Relaxed structures from a DFT study of ZrF4 adsorbed on Si-terminated ZrSi2(021) (axes c < a < b)

They can include metastable forms and reference structures, such as a clean host or a free molecule. Learned potentials proposed many of the starting structures, and made any amorphous part.

A slab (F4Si36Zr19), relaxed in rev-vdW-DF2 with the first 30 atoms held:
59
Lattice="9.9472 0 0 -3.7619 9.2084 0 0 0 25" pbc="T T F"
Si 2.498 0.55 6
Si 4.559 3.619 6
Si 6.621 6.689 6
Si 7.399 1.712 6.352
Si -0.487 4.781 6.352
Si 1.575 7.851 6.352
Zr 9.669 0.187 7.045
Zr 1.783 3.256 7.045
Zr 3.845 6.326 7.045
Zr 4.782 1.242 7.301
Zr 6.844 4.311 7.301
Zr -1.041 7.381 7.301
Si -0.833 2.787 7.994
Si 1.229 5.856 7.994
Si 3.291 8.926 7.994
Si 2.007 0.879 8.345
Si 4.068 3.949 8.345
Si 6.13 7.018 8.345
Si 5.917 2.707 9.291
Si -1.969 5.777 9.291
Si 0.093 8.846 9.291
Si 8.756 0.8 9.642
Si 0.871 3.869 9.642
Si 2.932 6.939 9.642
Zr 3.141 2.345 10.335
Zr 5.202 5.414 10.335
Zr -2.683 8.484 10.335
Zr 6.14 0.33 10.591
Zr 8.202 3.4 10.591
Zr 0.316 6.469 10.591
Si 0.502 1.89 11.258
Si 2.571 4.955 11.307
Si 4.633 8.024 11.306
Si -0.397 9.176 11.625
Si 5.424 3.064 11.662
Si -2.486 6.098 11.662
Si 7.24 1.816 12.591
Si -0.643 4.89 12.591
Si 1.439 7.942 12.602
Si 2.219 2.922 12.974
Si 4.325 6.003 13.031
Si -3.566 9.118 12.973
Zr 4.581 1.365 13.58
Zr -1.231 7.521 13.58
Zr 6.643 4.446 13.729
Zr -0.394 2.492 13.882
Zr 1.683 5.563 14.019
Zr 3.734 8.616 14.018
Si 3.902 3.859 14.412
Si 6.151 7.206 14.411
Si 1.833 0.996 14.539
Si 7.023 1.949 14.927
Si -0.849 5.039 14.927
Si 1.08 8.184 14.908
F 6.128 4.794 15.995
F 2.316 5.746 16.131
F 3.801 7.96 16.129
Zr 4.409 5.946 16.167
F 4.577 5.828 18.058

A slab (F4Si36Zr19), relaxed in rev-vdW-DF2 with the first 30 atoms held:
59
Lattice="9.9472 0 0 -3.7619 9.2084 0 0 0 25" pbc="T T F"
Si 2.498 0.55 6
Si 4.559 3.619 6
Si 6.621 6.689 6
Si 7.399 1.712 6.352
Si -0.487 4.781 6.352
Si 1.575 7.851 6.352
Zr 9.669 0.187 7.045
Zr 1.783 3.256 7.045
Zr 3.845 6.326 7.045
Zr 4.782 1.242 7.301
Zr 6.844 4.311 7.301
Zr -1.041 7.381 7.301
Si -0.833 2.787 7.994
Si 1.229 5.856 7.994
Si 3.291 8.926 7.994
Si 2.007 0.879 8.345
Si 4.068 3.949 8.345
Si 6.13 7.018 8.345
Si 5.917 2.707 9.291
Si -1.969 5.777 9.291
Si 0.093 8.846 9.291
Si 8.756 0.8 9.642
Si 0.871 3.869 9.642
Si 2.932 6.939 9.642
Zr 3.141 2.345 10.335
Zr 5.202 5.414 10.335
Zr -2.683 8.484 10.335
Zr 6.14 0.33 10.591
Zr 8.202 3.4 10.591
Zr 0.316 6.469 10.591
Si 0.514 1.885 11.256
Si 2.578 4.95 11.262
Si 4.634 8.019 11.256
Si 3.333 0.014 11.683
Si 5.37 3.074 11.725
Si 7.433 6.117 11.683
Si 7.196 1.848 12.605
Si -0.683 4.909 12.587
Si 1.383 7.984 12.587
Si -3.604 9.102 12.911
Si 2.263 2.906 13.01
Si 4.351 6.014 13.01
Zr -1.281 7.542 13.645
Zr 4.564 1.375 13.796
Zr 6.639 4.463 13.796
Zr 1.66 5.566 13.797
Zr -0.388 2.502 13.851
Zr 3.722 8.621 13.851
Si 3.82 4.116 14.428
Si 1.725 0.921 14.497
Si 5.985 7.263 14.497
Si 7.125 1.896 14.946
Si -0.792 5.045 14.929
Si 1.215 8.034 14.929
F 4.149 1.614 16.136
F 6.261 4.756 16.136
Zr 5.107 3.251 16.834
F 6.416 2.371 17.931
F 3.887 4.071 18.047

A slab (F4Si36Zr19), relaxed in rev-vdW-DF2 with the first 30 atoms held:
59
Lattice="9.9472 0 0 -3.7619 9.2084 0 0 0 25" pbc="T T F"
Si 2.498 0.55 6
Si 4.559 3.619 6
Si 6.621 6.689 6
Si 7.399 1.712 6.352
Si -0.487 4.781 6.352
Si 1.575 7.851 6.352
Zr 9.669 0.187 7.045
Zr 1.783 3.256 7.045
Zr 3.845 6.326 7.045
Zr 4.782 1.242 7.301
Zr 6.844 4.311 7.301
Zr -1.041 7.381 7.301
Si -0.833 2.787 7.994
Si 1.229 5.856 7.994
Si 3.291 8.926 7.994
Si 2.007 0.879 8.345
Si 4.068 3.949 8.345
Si 6.13 7.018 8.345
Si 5.917 2.707 9.291
Si -1.969 5.777 9.291
Si 0.093 8.846 9.291
Si 8.756 0.8 9.642
Si 0.871 3.869 9.642
Si 2.932 6.939 9.642
Zr 3.141 2.345 10.335
Zr 5.202 5.414 10.335
Zr -2.683 8.484 10.335
Zr 6.14 0.33 10.591
Zr 8.202 3.4 10.591
Zr 0.316 6.469 10.591
Si 0.508 1.895 11.28
Si 2.57 4.966 11.31
Si 4.637 8.028 11.325
Si 5.431 3.025 11.626
Si -2.438 6.094 11.624
Si -0.39 9.18 11.621
Si 7.255 1.79 12.579
Si -0.612 4.88 12.594
Si 1.45 7.934 12.571
Si 2.249 2.921 13.016
Si 4.261 5.969 13.031
Si -3.544 9.131 13.037
Zr 4.576 1.366 13.582
Zr 6.643 4.423 13.583
Zr -1.206 7.524 13.556
Zr -0.396 2.494 13.878
Zr 3.721 8.614 13.947
Zr 1.66 5.556 14.008
Si 6.181 7.054 14.335
Si 4.035 3.942 14.446
Si 1.855 1.013 14.569
Si 7.006 1.974 14.911
Si -0.923 5.034 14.928
Si 1.092 8.169 14.868
F 6.134 7.02 16.11
F 3.812 8.004 16.09
Zr 4.159 5.965 16.192
F 2.148 5.758 16.277
F 4.676 5.115 17.814

A slab (F4Si36Zr19), relaxed in rev-vdW-DF2 with the first 30 atoms held:
59
Lattice="9.9472 0 0 -3.7619 9.2084 0 0 0 25" pbc="T T F"
Si 2.498 0.55 6
Si 4.559 3.619 6
Si 6.621 6.689 6
Si 7.399 1.712 6.352
Si -0.487 4.781 6.352
Si 1.575 7.851 6.352
Zr 9.669 0.187 7.045
Zr 1.783 3.256 7.045
Zr 3.845 6.326 7.045
Zr 4.782 1.242 7.301
Zr 6.844 4.311 7.301
Zr -1.041 7.381 7.301
Si -0.833 2.787 7.994
Si 1.229 5.856 7.994
Si 3.291 8.926 7.994
Si 2.007 0.879 8.345
Si 4.068 3.949 8.345
Si 6.13 7.018 8.345
Si 5.917 2.707 9.291
Si -1.969 5.777 9.291
Si 0.093 8.846 9.291
Si 8.756 0.8 9.642
Si 0.871 3.869 9.642
Si 2.932 6.939 9.642
Zr 3.141 2.345 10.335
Zr 5.202 5.414 10.335
Zr -2.683 8.484 10.335
Zr 6.14 0.33 10.591
Zr 8.202 3.4 10.591
Zr 0.316 6.469 10.591
Si 0.499 1.877 11.259
Si 2.568 4.963 11.294
Si 4.638 8.024 11.266
Si -0.418 9.175 11.648
Si 5.419 3.067 11.661
Si -2.492 6.113 11.68
Si 7.228 1.835 12.591
Si -0.65 4.899 12.609
Si 1.415 7.939 12.595
Si 2.203 2.921 12.968
Si 4.335 6.021 13.019
Si -3.557 9.111 12.964
Zr 4.565 1.373 13.594
Zr 6.63 4.458 13.725
Zr -1.25 7.524 13.653
Zr -0.404 2.488 13.88
Zr 3.74 8.634 13.857
Zr 1.682 5.562 14.044
Si 3.917 3.941 14.293
Si 1.817 0.998 14.532
Si 6 7.251 14.492
Si 7.014 1.929 14.929
Si -0.873 5.024 14.946
Si 1.202 8.164 14.923
F 5.958 4.791 16.187
F 2.119 5.441 16.277
Zr 4.062 5.077 16.823
F 4.276 6.85 17.511
F 3.853 3.753 18.166

A slab (F4Si36Zr19), relaxed in rev-vdW-DF2 with the first 30 atoms held:
59
Lattice="9.9472 0 0 -3.7619 9.2084 0 0 0 25" pbc="T T F"
Si 2.498 0.55 6
Si 4.559 3.619 6
Si 6.621 6.689 6
Si 7.399 1.712 6.352
Si -0.487 4.781 6.352
Si 1.575 7.851 6.352
Zr 9.669 0.187 7.045
Zr 1.783 3.256 7.045
Zr 3.845 6.326 7.045
Zr 4.782 1.242 7.301
Zr 6.844 4.311 7.301
Zr -1.041 7.381 7.301
Si -0.833 2.787 7.994
Si 1.229 5.856 7.994
Si 3.291 8.926 7.994
Si 2.007 0.879 8.345
Si 4.068 3.949 8.345
Si 6.13 7.018 8.345
Si 5.917 2.707 9.291
Si -1.969 5.777 9.291
Si 0.093 8.846 9.291
Si 8.756 0.8 9.642
Si 0.871 3.869 9.642
Si 2.932 6.939 9.642
Zr 3.141 2.345 10.335
Zr 5.202 5.414 10.335
Zr -2.683 8.484 10.335
Zr 6.14 0.33 10.591
Zr 8.202 3.4 10.591
Zr 0.316 6.469 10.591
Si 0.507 1.881 11.296
Si 2.574 4.958 11.296
Si 4.638 8.02 11.279
Si 5.408 3.056 11.642
Si -0.422 9.185 11.642
Si -2.468 6.112 11.664
Si 7.237 1.831 12.595
Si -0.614 4.867 12.61
Si 1.404 7.956 12.595
Si 2.226 2.959 12.984
Si 4.311 6.012 13.022
Si -3.574 9.083 13.022
Zr 4.542 1.403 13.574
Zr 6.612 4.446 13.632
Zr -1.253 7.545 13.632
Zr 3.721 8.636 13.864
Zr -0.408 2.47 13.99
Zr 1.683 5.582 13.99
Si 1.893 0.994 14.447
Si 3.919 4.01 14.447
Si 5.933 7.151 14.54
Si 6.942 1.942 14.923
Si -0.974 5.109 14.922
Si 1.189 8.186 14.923
F -0.248 2.342 16.328
F 1.862 5.484 16.328
Zr 0.872 3.869 16.981
F 2.342 2.882 17.682
F -0.154 4.56 18.416
